Relaxed surfaces of SeTe15O48 (R-3)

Miller indices refer to the conventional cell with roughly a = 9.8 Å, c = 25.9 Å. A slab's termination, or an adsorbate's site, needn't be the most stable one. Unless it was free, the lattice is the bulk crystal's, which may come from another functional.

A (11-20) slab (144 O, 3 Se and 45 Te atoms), relaxed in r2SCAN with the first 88 atoms held:
192
Lattice="10.3817 0 0 1.0417 14.2709 0 0 0 29.7758" pbc="T T F"
O 2.682 1.781 11.835
O 7.93 1.778 11.834
O 3.24 8.925 11.863
O 8.446 8.924 11.865
O 1.233 4.066 12.062
O 6.423 4.062 12.054
O 9.892 6.627 12.094
O 4.791 6.656 12.139
O 1.761 11.203 12.069
O 6.931 11.152 12.056
O 5.237 13.804 12.058
O 10.452 13.767 12.069
O 9.017 4.056 12.75
O 2.138 6.629 12.75
O 4.358 11.172 12.746
O 9.539 11.201 12.749
O 2.649 13.783 12.724
O 7.849 13.789 12.713
O 3.818 4.063 12.751
O 7.258 6.659 12.799
O 0.651 8.919 12.949
O 5.311 1.804 12.981
O 10.503 1.784 12.955
O 5.838 8.829 12.977
Te 0 0 13.636
Te 5.191 0 13.636
Te 0.261 3.568 13.636
Te 5.451 3.609 13.632
Te 0.521 7.135 13.636
Se 5.712 7.135 13.636
Te 0.781 10.703 13.636
Te 5.972 10.661 13.64
O 0.391 5.352 14.323
O 5.585 5.442 14.296
O 0.92 12.487 14.318
O 6.112 12.467 14.291
O 8.774 0.488 14.548
O 1.884 3.07 14.523
O 7.065 3.099 14.526
O 4.166 7.612 14.474
O 9.285 7.642 14.522
O 2.407 10.215 14.522
O 7.605 10.208 14.521
O 3.574 0.482 14.559
O 6.632 7.615 15.133
O 0.971 0.504 15.204
O 6.186 0.467 15.214
O 4.492 3.119 15.216
O 9.663 3.068 15.204
O 1.531 7.644 15.178
O 5.001 10.209 15.219
O 10.191 10.205 15.21
O 2.978 5.347 15.407
O 8.184 5.346 15.41
O 3.493 12.493 15.438
O 8.742 12.489 15.438
Te 2.565 0.005 16.126
Te 7.813 0.001 16.13
Te 2.856 3.568 16.098
Te 8.047 3.568 16.098
Te 3.147 7.13 16.07
Te 8.28 7.134 16.066
Te 3.377 10.703 16.098
Te 8.568 10.703 16.098
O 2.734 1.788 16.789
O 7.91 1.79 16.786
O 3.26 8.913 16.758
O 8.394 8.917 16.758
O 1.219 4.016 16.98
O 6.431 4.067 16.992
O 4.741 6.632 16.992
O 9.907 6.669 16.982
O 1.753 11.197 16.977
O 6.944 11.201 16.985
O 5.222 13.762 17.018
O 10.503 13.791 17.063
O 7.319 6.648 17.648
O 2.138 6.653 17.637
O 9.028 4.037 17.67
O 3.828 4.065 17.672
O 4.347 11.191 17.673
O 9.53 11.198 17.675
O 2.588 13.795 17.722
O 7.85 13.765 17.673
O 0.126 1.693 17.9
O 5.321 1.784 17.873
O 5.833 8.919 17.878
O 11.023 8.94 17.905
O 5.304 11.289 7.191
O 6.906 13.72 7.158
O 4.449 4.311 7.431
O 6.636 6.379 7.383
O 1.916 11.807 7.534
O 10.462 1.94 7.644
O 0.671 9.098 7.945
O 9.581 11.578 7.916
O 5.343 1.848 8.095
O 5.813 8.862 8.087
O 10.422 4.998 8.228
Te 11.12 10.957 8.63
Te 0.55 7.393 8.701
Te 5.938 10.72 8.741
Te 6.283 14.25 8.726
Te 0.268 3.307 8.759
Te 5.377 3.635 8.79
Te 5.787 7.078 8.779
Se 11.363 13.939 8.989
O 3.53 0.459 9.489
O 1.986 3.16 9.499
O 7.168 3.183 9.484
O 4.024 7.518 9.509
O 7.606 10.223 9.527
O 6.111 12.503 9.548
O 8.832 0.436 9.556
O 9.246 7.559 9.561
O 2.349 10.217 9.635
O 5.597 5.35 9.685
O 11.282 12.548 9.921
O 1.004 0.56 10.121
O 6.265 0.57 10.218
O 4.447 3.025 10.333
O 9.698 3.031 10.345
O 1.485 7.593 10.338
O 6.719 7.673 10.315
O 4.942 10.173 10.261
O 10.178 10.183 10.268
O 2.934 5.351 10.508
O 8.259 5.361 10.515
O 3.521 12.496 10.469
O 8.656 12.505 10.489
Te 8.595 10.702 11.139
Te 3.633 14.26 11.138
Te 2.857 3.574 11.204
Te 8.03 3.577 11.177
Te 3.157 7.148 11.214
Te 8.289 7.154 11.23
Te 3.338 10.702 11.151
Te 8.847 14.254 11.173
Te 5.439 3.563 18.549
Te 0.532 7.142 18.538
Se 11.389 14.259 18.541
Te 10.636 3.52 18.581
Te 5.718 7.135 18.568
Te 0.801 10.747 18.564
Te 5.939 10.706 18.572
Te 6.268 14.266 18.586
O 0.389 5.342 19.206
O 5.563 5.342 19.242
O 11.255 12.584 19.205
O 8.84 0.514 19.317
O 6.087 12.485 19.257
O 7.038 3.032 19.431
O 9.304 7.669 19.439
O 2.386 10.185 19.424
O 3.656 0.564 19.508
O 1.873 3.06 19.511
O 4.122 7.662 19.455
O 7.536 10.14 19.459
O 0.854 0.479 20.047
O 3.44 12.495 19.972
O 6.228 0.462 20.146
O 8.658 12.469 20.065
O 4.52 3.132 20.216
O 8.171 5.336 20.155
O 2.933 5.411 20.205
O 1.41 7.595 20.208
O 4.983 10.232 20.158
O 10.237 10.259 20.191
O 9.734 3.151 20.274
O 6.625 7.537 20.254
Te 8.565 10.744 20.935
Te 3.544 14.168 20.853
Te 2.875 3.64 21.028
Te 7.975 3.572 20.985
Te 8.37 7.088 20.974
Te 3.109 7.171 20.998
Te 3.3 10.811 21.038
Te 9.015 14.19 20.968
O 2.581 1.537 21.741
O 7.942 1.755 21.651
O 3.302 8.924 21.709
O 8.392 8.933 21.692
O 10.337 13.619 22.016
O 1.932 11.318 22.057
O 4.757 11.899 22.105
O 7.471 13.168 22.251
O 7.174 4.202 22.44
O 4.211 6.39 22.375
O 9.213 6.496 22.424
O 4.259 13.135 22.477
O 2.655 6.45 22.718
O 7.932 12.078 22.743

A (11-20) slab (144 O, 3 Se and 45 Te atoms), relaxed in r2SCAN with the first 88 atoms held:
192
Lattice="10.3817 0 0 1.0417 14.2709 0 0 0 29.7758" pbc="T T F"
O 2.682 1.781 11.835
O 7.93 1.778 11.834
O 3.24 8.925 11.863
O 8.446 8.924 11.865
O 1.233 4.066 12.062
O 6.423 4.062 12.054
O 9.892 6.627 12.094
O 4.791 6.656 12.139
O 1.761 11.203 12.069
O 6.931 11.152 12.056
O 5.237 13.804 12.058
O 10.452 13.767 12.069
O 9.017 4.056 12.75
O 2.138 6.629 12.75
O 4.358 11.172 12.746
O 9.539 11.201 12.749
O 2.649 13.783 12.724
O 7.849 13.789 12.713
O 3.818 4.063 12.751
O 7.258 6.659 12.799
O 0.651 8.919 12.949
O 5.311 1.804 12.981
O 10.503 1.784 12.955
O 5.838 8.829 12.977
Te 0 0 13.636
Te 5.191 0 13.636
Te 0.261 3.568 13.636
Te 5.451 3.609 13.632
Te 0.521 7.135 13.636
Se 5.712 7.135 13.636
Te 0.781 10.703 13.636
Te 5.972 10.661 13.64
O 0.391 5.352 14.323
O 5.585 5.442 14.296
O 0.92 12.487 14.318
O 6.112 12.467 14.291
O 8.774 0.488 14.548
O 1.884 3.07 14.523
O 7.065 3.099 14.526
O 4.166 7.612 14.474
O 9.285 7.642 14.522
O 2.407 10.215 14.522
O 7.605 10.208 14.521
O 3.574 0.482 14.559
O 6.632 7.615 15.133
O 0.971 0.504 15.204
O 6.186 0.467 15.214
O 4.492 3.119 15.216
O 9.663 3.068 15.204
O 1.531 7.644 15.178
O 5.001 10.209 15.219
O 10.191 10.205 15.21
O 2.978 5.347 15.407
O 8.184 5.346 15.41
O 3.493 12.493 15.438
O 8.742 12.489 15.438
Te 2.565 0.005 16.126
Te 7.813 0.001 16.13
Te 2.856 3.568 16.098
Te 8.047 3.568 16.098
Te 3.147 7.13 16.07
Te 8.28 7.134 16.066
Te 3.377 10.703 16.098
Te 8.568 10.703 16.098
O 2.734 1.788 16.789
O 7.91 1.79 16.786
O 3.26 8.913 16.758
O 8.394 8.917 16.758
O 1.219 4.016 16.98
O 6.431 4.067 16.992
O 4.741 6.632 16.992
O 9.907 6.669 16.982
O 1.753 11.197 16.977
O 6.944 11.201 16.985
O 5.222 13.762 17.018
O 10.503 13.791 17.063
O 7.319 6.648 17.648
O 2.138 6.653 17.637
O 9.028 4.037 17.67
O 3.828 4.065 17.672
O 4.347 11.191 17.673
O 9.53 11.198 17.675
O 2.588 13.795 17.722
O 7.85 13.765 17.673
O 0.126 1.693 17.9
O 5.321 1.784 17.873
O 5.833 8.919 17.878
O 11.023 8.94 17.905
O 5.292 11.293 7.196
O 6.911 13.718 7.16
O 4.449 4.309 7.429
O 6.632 6.382 7.379
O 1.913 11.796 7.525
O 10.461 1.937 7.645
O 0.668 9.096 7.946
O 9.583 11.579 7.915
O 5.342 1.847 8.094
O 5.814 8.865 8.086
O 10.421 4.996 8.225
Te 11.12 10.954 8.63
Te 0.55 7.391 8.703
Te 5.937 10.721 8.741
Te 6.284 14.25 8.725
Te 0.268 3.306 8.759
Te 5.377 3.635 8.789
Te 5.786 7.08 8.779
Se 11.362 13.94 8.989
O 3.53 0.459 9.489
O 1.986 3.159 9.498
O 7.167 3.182 9.483
O 4.024 7.519 9.508
O 7.606 10.225 9.526
O 6.111 12.504 9.549
O 8.832 0.435 9.555
O 9.246 7.559 9.562
O 2.35 10.218 9.634
O 5.597 5.35 9.684
O 11.285 12.547 9.917
O 1.003 0.56 10.121
O 6.266 0.57 10.218
O 4.448 3.025 10.333
O 9.698 3.03 10.344
O 1.485 7.595 10.339
O 6.719 7.674 10.314
O 4.942 10.173 10.262
O 10.179 10.184 10.268
O 2.933 5.351 10.506
O 8.259 5.361 10.513
O 3.521 12.496 10.469
O 8.658 12.505 10.489
Te 8.595 10.702 11.138
Te 3.633 14.261 11.137
Te 2.857 3.574 11.204
Te 8.03 3.577 11.177
Te 3.157 7.147 11.214
Te 8.288 7.153 11.23
Te 3.339 10.701 11.151
Te 8.846 14.255 11.174
Te 0.523 7.137 18.534
Se 1.052 14.268 18.534
Te 0.268 3.534 18.582
Te 5.432 3.57 18.56
Te 5.722 7.131 18.574
Te 5.986 10.699 18.559
Te 11.152 10.742 18.552
Te 6.221 14.267 18.578
O 5.559 5.345 19.238
O 10.747 5.349 19.204
O 6.101 12.477 19.248
O 11.284 12.575 19.211
O 8.884 0.545 19.353
O 7.031 2.999 19.432
O 4.144 7.731 19.447
O 9.291 7.661 19.4
O 3.598 0.487 19.515
O 1.873 3.086 19.487
O 2.334 10.121 19.457
O 7.589 10.185 19.458
O 3.52 12.379 20.025
O 8.66 12.521 20.024
O 0.859 0.425 20.075
O 8.112 5.32 20.109
O 2.952 5.444 20.086
O 6.121 0.452 20.212
O 4.521 3.141 20.203
O 6.639 7.525 20.228
O 1.381 7.606 20.189
O 5.124 10.231 20.241
O 10.262 10.328 20.223
O 9.754 3.161 20.27
Te 3.087 7.118 20.924
Te 3.4 10.708 20.917
Te 8.905 14.216 20.862
Te 7.997 3.583 20.955
Te 8.401 7.064 20.961
Te 8.565 10.763 21.007
Te 3.541 14.176 20.99
Te 2.863 3.632 21.056
O 8.005 1.731 21.589
O 2.648 1.765 21.622
O 8.375 8.846 21.648
O 3.227 8.902 21.64
O 4.203 6.424 22.336
O 9.355 6.359 22.29
O 9.288 13.475 22.444
O 7.232 4.139 22.457
O 3.091 11.412 22.528
O 6.169 12.009 22.577
O 2.645 6.461 22.671
O 5.907 13.196 22.67
O 5.565 11.71 24.386
O 5.286 12.86 24.511

A (01-12) slab (96 O, 2 Se and 30 Te atoms), relaxed in r2SCAN with the first 40 atoms held:
128
Lattice="9.8471 0 0 0 10.3817 0 0 0 28.5312" pbc="T T F"
O 9.188 0.126 12.391
O 4.242 0.122 12.482
O 3.122 2.682 12.479
O 8.076 2.734 12.486
O 4.269 5.311 12.502
O 9.16 5.321 12.482
O 3.122 7.93 12.475
O 8.074 7.91 12.487
O 0.885 1.893 13.771
O 5.811 1.884 13.768
O 1.574 4.479 13.767
O 6.504 4.492 13.817
O 0.886 7.077 13.778
O 5.813 7.065 13.797
O 1.583 9.671 13.772
O 6.491 9.663 13.766
Te 0.004 0.26 14.224
Te 4.924 0.261 14.266
Te 2.462 2.856 14.265
Te 7.385 2.856 14.265
Te 0 5.451 14.265
Te 4.919 5.451 14.307
Te 2.462 8.047 14.265
Te 7.385 8.047 14.265
O 8.267 1.219 14.714
O 8.957 9.028 14.734
O 3.349 1.233 14.763
O 4.039 3.818 14.76
O 8.96 3.828 14.763
O 3.341 6.423 14.759
O 8.28 6.431 14.765
O 4.037 9.017 14.753
O 0.655 0.401 16.029
O 5.61 0.391 16.049
O 6.695 2.978 16.045
O 0.681 5.59 16.049
O 6.697 8.184 16.043
O 1.801 3.03 16.052
O 5.583 5.585 16.14
O 1.802 8.163 16.056
O 0.511 10.269 6.002
O 2.044 4.476 6.717
O 7.373 9.692 7.017
Te 7.657 6.953 7.237
O 8.46 5.35 7.374
O 9.293 8.011 7.444
Te 9.281 9.951 7.367
Te 6.551 1.082 7.62
O 8.497 1.352 7.618
Te 0.735 3.724 7.718
O 3.145 6.88 7.815
O 3.387 5.728 7.962
O 1.971 7.596 8.821
O 1.793 2.51 8.857
O 5.306 5.157 8.85
O 6.858 7.596 8.885
O 0.529 10.21 8.942
O 5.636 10.3 8.873
O 6.657 2.484 8.965
O 0.824 5.117 9.018
O 8.386 4.112 10.111
O 3.41 9.413 10.135
O 8.984 1.519 10.238
O 3.984 1.6 10.152
O 8.969 6.758 10.175
O 8.345 9.418 10.174
O 3.307 4.193 10.273
O 4.023 6.834 10.288
Te 4.942 0.018 10.689
Te 2.407 2.577 10.679
Te 7.393 2.58 10.721
Te 0.038 5.185 10.744
Te 4.927 5.183 10.672
Te 2.463 7.818 10.686
Te 7.411 7.759 10.708
Se 9.832 10.378 10.709
O 1.504 0.879 11.105
O 0.828 8.818 11.11
O 5.84 8.766 11.131
O 6.5 0.97 11.247
O 5.859 3.587 11.223
O 6.53 6.152 11.204
O 0.863 3.541 11.275
O 1.54 6.232 11.271
O 8.952 2.213 17.334
O 3.424 4.795 17.322
O 4.081 7.271 17.329
O 8.955 7.305 17.296
O 8.267 9.891 17.309
O 4.093 2.161 17.384
O 8.279 4.757 17.409
O 3.393 9.91 17.389
Te 4.954 0.5 17.844
Te 2.494 3.144 17.788
Te 7.36 3.142 17.822
Te 0.014 5.727 17.841
Se 4.935 5.733 17.797
Te 2.495 8.283 17.842
Te 7.392 8.285 17.843
Te 9.822 0.539 17.871
O 0.951 9.297 18.243
O 6.503 1.505 18.33
O 1.624 1.551 18.32
O 5.767 4.19 18.311
O 6.397 6.647 18.315
O 0.944 4.142 18.379
O 1.563 6.711 18.394
O 5.841 9.28 18.385
O 4.267 5.825 19.451
O 9.279 0.7 19.606
O 7.996 8.322 19.632
O 4.435 0.746 19.694
O 9.247 5.855 19.655
O 3.1 8.421 19.672
O 7.778 3.127 19.819
O 3.174 3.273 19.897
O 6.633 3.07 20.606
O 0.524 8.699 20.723
O 2.272 3.315 20.755
Te 9.077 7.296 20.92
O 6.879 0.058 21.237
Te 5.625 1.301 21.153
Te 5.001 5.576 21.259
O 6.606 6.353 21.339
Te 2.278 8.023 21.369
O 1.212 6.5 21.623
O 3.894 7.013 21.866
O 2.637 9.351 22.489

A (2-1-13) slab (144 O, 3 Se and 45 Te atoms), relaxed in r2SCAN with the first 84 atoms held:
192
Lattice="10.3817 0 0 4.67 16.4039 0 0 0 26.9451" pbc="T T F"
O 4.479 0.082 11.242
O 9.671 0.088 11.234
O 10.503 3.044 11.239
O 5.311 3.059 11.209
O 6.808 8.289 11.248
O 11.928 8.32 11.2
O 7.648 11.239 11.247
O 12.854 11.242 11.247
O 11.353 5.626 11.413
O 6.186 5.651 11.442
O 8.498 13.837 11.416
O 13.698 13.847 11.443
Te 2.565 6.673 11.461
Te 7.813 6.679 11.463
O 4.181 7.699 11.536
O 9.461 7.727 11.49
Te 4.93 14.874 11.514
Te 10.121 14.852 11.478
O 6.563 15.864 11.539
O 11.747 15.862 11.532
O 10.255 10.197 11.645
O 2.682 2.036 11.728
O 7.93 2.038 11.732
O 8.774 5.042 11.713
O 3.574 5.054 11.713
O 5.061 10.261 11.715
O 11.101 13.223 11.71
O 5.889 13.234 11.762
Te 5.191 4.433 12.549
Te 10.382 4.433 12.549
Te 7.526 12.635 12.549
Te 12.717 12.635 12.549
O 9.162 12.036 13.336
O 1.608 3.825 13.385
O 6.808 3.812 13.385
O 2.452 6.829 13.366
O 7.7 6.83 13.369
O 3.951 12.047 13.388
O 9.991 15.009 13.383
O 4.796 15.073 13.453
O 0.921 1.139 13.607
O 6.201 1.167 13.562
Te 2.569 2.188 13.635
Te 7.817 2.194 13.637
O 3.305 9.408 13.566
O 8.488 9.407 13.559
Te 4.931 10.419 13.62
Te 10.121 10.397 13.584
O 4.195 3.216 13.655
O 9.411 3.241 13.684
O 6.554 11.434 13.682
O 11.735 11.424 13.655
O 3.573 0.578 13.849
O 8.836 0.547 13.898
O 5.071 5.808 13.888
O 10.26 5.823 13.859
O 5.903 8.785 13.856
O 11.093 8.779 13.863
O 7.404 14.031 13.851
O 12.58 14.028 13.85
Se 0 0 14.691
Te 5.191 0 14.691
Te 2.335 8.202 14.691
Te 7.526 8.202 14.691
O 2.472 2.375 15.531
O 7.648 2.373 15.53
O 3.959 7.625 15.518
O 9.149 7.619 15.525
O 4.792 10.581 15.522
O 9.981 10.596 15.493
O 11.478 15.826 15.532
O 6.216 15.857 15.484
O 3.317 4.98 15.726
O 8.498 4.97 15.699
O 5.641 13.163 15.697
O 10.856 13.188 15.726
Te 7.235 14.21 15.745
Te 12.483 14.216 15.746
Te 4.93 6.007 15.797
Te 10.121 5.985 15.762
O 6.563 6.997 15.822
O 11.747 6.995 15.815
O 8.851 15.237 15.819
O 14.131 15.265 15.774
O 2.559 0.676 6.301
O 9.345 0.236 6.37
O 6.477 8.51 6.44
O 3.992 6.571 6.767
O 11.503 14.71 6.781
O 8.877 14.44 6.869
O 11.748 6.415 7.041
O 12.556 9.238 7.046
O 8.991 6.402 7.149
O 6.023 14.484 7.056
Te 7.57 15.62 7.231
O 6.55 5.569 7.324
Te 5.59 7.215 7.263
Te 10.522 7.699 7.326
O 12.679 10.517 7.316
O 14.036 13.74 7.321
Te 13.078 15.43 7.256
O 5.604 2.702 7.453
O 10.85 2.882 7.5
O 8.228 10.965 7.557
Te 2.8 5 8.308
Te 10.285 13.164 8.305
Te 8.161 5.197 8.383
Te 5.205 13.35 8.4
O 12.06 12.647 8.976
O 6.844 12.754 8.998
O 4.507 4.589 9.124
O 5.333 7.454 9.11
O 4.282 11.882 9.09
O 7.651 15.641 9.098
O 12.882 15.641 9.096
O 3.845 1.793 9.244
O 9.058 1.814 9.249
Te 5.47 2.907 9.229
O 9.772 4.663 9.153
O 10.535 7.533 9.237
Te 10.71 2.871 9.29
O 6.244 9.979 9.252
Te 7.914 10.988 9.326
O 7.212 3.922 9.391
O 11.239 9.967 9.354
Te 12.88 10.964 9.367
O 1.261 1.178 9.538
O 6.468 1.233 9.545
O 2.699 6.495 9.527
O 3.605 9.403 9.513
O 10.262 14.651 9.513
O 1.942 3.882 9.609
O 7.873 6.621 9.552
O 8.864 9.328 9.645
O 4.992 14.751 9.576
O 9.439 12.132 9.665
Te 2.859 0.697 10.429
Te 8.048 0.703 10.419
Te 5.209 8.876 10.429
Se 10.362 8.837 10.483
O 10.28 1.301 15.943
O 11.079 4.349 15.94
O 8.22 12.581 15.929
O 13.427 12.576 15.938
O 5.869 4.365 16.015
O 12.604 9.551 16.049
O 5.08 1.351 16.052
O 7.387 9.545 16.05
Te 2.3 3.807 16.885
Te 7.506 3.811 16.889
Te 4.644 12.022 16.889
Te 9.828 12.021 16.864
O 8.417 0.512 17.62
O 9.182 3.181 17.58
O 6.296 11.4 17.636
O 11.478 11.4 17.634
O 3.242 0.512 17.7
O 3.952 3.208 17.658
O 10.022 6.055 17.71
O 5.51 8.713 17.684
O 10.802 8.676 17.695
O 7.165 14.271 17.694
O 12.407 14.286 17.696
O 4.846 6.178 17.761
Te 10.082 1.558 17.908
O 1.372 2.462 17.936
O 8.912 10.692 17.942
Te 4.895 1.606 17.982
O 6.578 2.501 17.984
Te 7.231 9.799 17.98
Te 12.427 9.809 17.978
O 3.705 10.737 17.981
O 2.139 5.065 18.206
O 7.406 5.071 18.215
O 3.023 7.982 18.195
O 8.093 7.986 18.214
O 4.528 13.308 18.189
O 9.692 13.285 18.189
O 5.231 16.162 18.209
O 10.436 16.192 18.249
Se 4.612 7.647 18.617
Te 9.805 7.566 18.788
Te 6.95 15.771 18.783
Te 12.167 15.795 18.771
O 9.801 1.582 19.702
O 4.651 1.625 19.776
O 12.185 9.781 19.766
O 7.021 9.851 19.772
O 4.934 7.442 20.142
O 10.083 7.214 20.489
O 7.242 15.414 20.481
O 12.494 15.439 20.464

A (01-15) slab (144 O, 3 Se and 45 Te atoms), relaxed in r2SCAN with the first 69 atoms held:
192
Lattice="9.8471 0 0 4.9235 16.6574 0 0 0 27.6478" pbc="T T F"
O 11.389 9.595 11.395
Te 4.924 2.916 11.615
Te 9.851 2.934 11.577
Te 7.418 11.269 11.627
Te 12.281 11.275 11.623
O 5.811 4.596 11.861
O 10.732 4.604 11.867
O 13.203 12.928 11.856
O 8.35 12.964 11.899
O 4.269 8.235 12.185
O 9.16 8.253 12.171
O 6.725 16.567 12.171
O 11.621 16.59 12.168
O 8.267 3.59 12.431
O 3.349 3.581 12.481
O 5.835 11.928 12.479
O 10.685 11.989 12.495
Te 2.462 5.261 12.727
Te 7.385 5.261 12.727
Te 4.924 13.59 12.727
Se 9.847 13.59 12.727
O 6.504 6.932 13.023
O 11.421 6.941 12.972
O 9.01 15.191 12.959
O 13.859 15.252 12.975
O 5.61 2.27 13.283
O 10.502 2.287 13.269
O 8.074 10.59 13.285
O 12.969 10.613 13.283
O 4.039 5.919 13.586
O 8.96 5.926 13.593
O 11.344 14.216 13.554
O 6.491 14.252 13.598
Te 9.847 7.606 13.838
Te 7.413 15.905 13.83
Te 12.277 15.912 13.826
Te 4.919 7.589 13.876
O 3.382 0.928 14.058
O 8.269 0.923 14.102
O 5.813 9.266 14.106
O 10.733 9.284 14.094
O 9.188 12.979 14.311
O 6.695 4.609 14.387
O 1.801 4.653 14.415
O 4.242 12.936 14.391
O 3.341 8.273 14.701
O 8.28 8.277 14.709
O 5.846 16.613 14.694
O 10.733 16.602 14.715
Te 4.924 1.623 14.95
Te 9.847 1.623 14.95
Te 7.385 9.952 14.95
Te 12.309 9.952 14.95
O 4.037 3.302 15.186
O 8.924 3.291 15.207
O 6.491 11.626 15.191
O 11.43 11.631 15.2
O 10.528 6.968 15.51
O 8.076 15.295 15.514
O 12.969 15.25 15.485
O 5.583 6.925 15.59
O 1.578 2.323 15.798
O 6.466 2.318 15.843
O 4.037 10.619 15.807
O 8.957 10.638 15.794
Te 9.851 12.315 16.024
Te 2.494 3.992 16.074
Te 7.357 3.998 16.071
Te 4.924 12.297 16.062
O 7.79 2.307 6.158
O 4.23 4.2 6.606
O 11.742 12.607 6.615
Te 6.858 1.207 7.179
O 10.017 3.429 7.282
Te 4.843 10.213 7.305
O 8.253 11.329 7.326
O 5.652 11.899 7.34
O 6.697 7.145 7.668
O 13.981 15.386 7.686
O 3.225 10.784 7.999
O 5.622 2.407 8.078
O 11.186 7.8 8.113
O 8.709 16.078 8.144
Te 4.874 4.15 8.259
O 8.94 5.753 8.324
Te 7.327 12.503 8.286
Te 12.236 12.623 8.318
O 6.484 14.162 8.373
Se 9.877 4.399 8.511
O 3.924 5.969 8.527
O 11.341 14.329 8.648
O 3.481 0.673 8.702
O 10.891 9.031 8.7
O 7.977 1.237 8.824
O 1.584 4.933 8.945
O 5.649 9.585 8.893
O 8.985 13.313 8.88
O 6.472 4.787 9.05
O 3.98 13.109 9.177
Te 7.24 6.596 9.274
Te 4.816 14.915 9.271
Te 2.463 6.68 9.469
O 8.339 8.176 9.537
Te 9.752 14.934 9.532
O 5.847 16.53 9.541
O 3.402 8.332 9.65
O 10.713 16.581 9.708
O 4.13 3.549 9.925
O 9.174 3.63 9.87
O 11.506 11.805 9.884
O 6.711 11.897 9.966
O 5.787 7.253 10.349
O 13.202 15.565 10.369
Te 2.461 0.484 10.481
Te 7.395 0.574 10.5
O 10.748 7.096 10.511
Te 9.852 8.816 10.486
O 8.217 15.403 10.545
O 1.552 2.237 10.626
Te 4.95 8.935 10.573
O 8.946 10.55 10.641
O 6.495 2.268 10.771
O 4.033 10.613 10.781
O 7.994 5.904 10.972
O 5.551 14.22 10.989
O 3.156 5.885 11.061
O 10.5 14.152 11.15
O 8.973 1.283 11.33
O 4.005 1.258 11.362
O 6.526 9.593 11.403
O 3.397 5.672 16.309
O 8.266 5.651 16.278
O 5.796 13.971 16.288
O 10.741 13.966 16.314
O 4.237 1.003 16.626
O 11.651 9.311 16.623
O 9.227 0.994 16.701
O 6.747 9.323 16.685
O 10.737 4.625 16.923
O 8.253 12.951 16.87
O 5.779 4.715 17.002
O 13.215 12.981 17.03
Te 9.828 6.313 17.14
Se 4.925 6.398 17.134
O 4.076 8.012 17.138
Te 7.363 14.652 17.137
Te 12.306 14.717 17.191
O 11.437 16.435 17.156
O 8.944 7.961 17.343
O 6.495 16.303 17.34
O 5.626 11.676 17.735
O 3.27 3.381 17.798
O 8.04 3.376 17.755
O 10.623 11.687 17.753
O 11.376 6.903 18.07
O 6.342 6.974 18.064
O 8.918 15.24 18.05
O 13.837 15.337 18.126
Te 4.989 0.234 18.216
Te 2.552 8.533 18.203
Te 0.088 0.301 18.422
Te 7.422 8.574 18.396
O 0.95 2.087 18.527
O 8.307 10.35 18.553
O 5.777 1.867 18.818
O 9.12 5.636 18.804
O 3.347 10.183 18.764
O 6.662 13.975 18.808
O 3.921 6.1 18.91
O 11.282 14.485 18.971
O 3.43 0.863 19.138
O 10.836 9.191 19.125
O 8.272 1.051 19.302
O 5.805 9.373 19.321
Te 9.912 10.9 19.34
Te 2.541 2.593 19.376
Te 7.424 2.707 19.405
Te 4.974 11.04 19.386
O 3.713 7.256 19.524
O 9.064 12.738 19.579
O 10.982 15.718 19.561
O 1.696 4.435 19.659
O 8.02 7.984 19.972
O 5.657 16.442 20.005
O 9.107 3.313 20.346
O 6.492 3.818 20.431
Te 9.93 4.991 20.378
O 6.627 11.658 20.36
O 4.005 12.168 20.357
Te 7.494 13.317 20.366
O 2.983 2.639 21.094
O 10.306 10.953 21.071
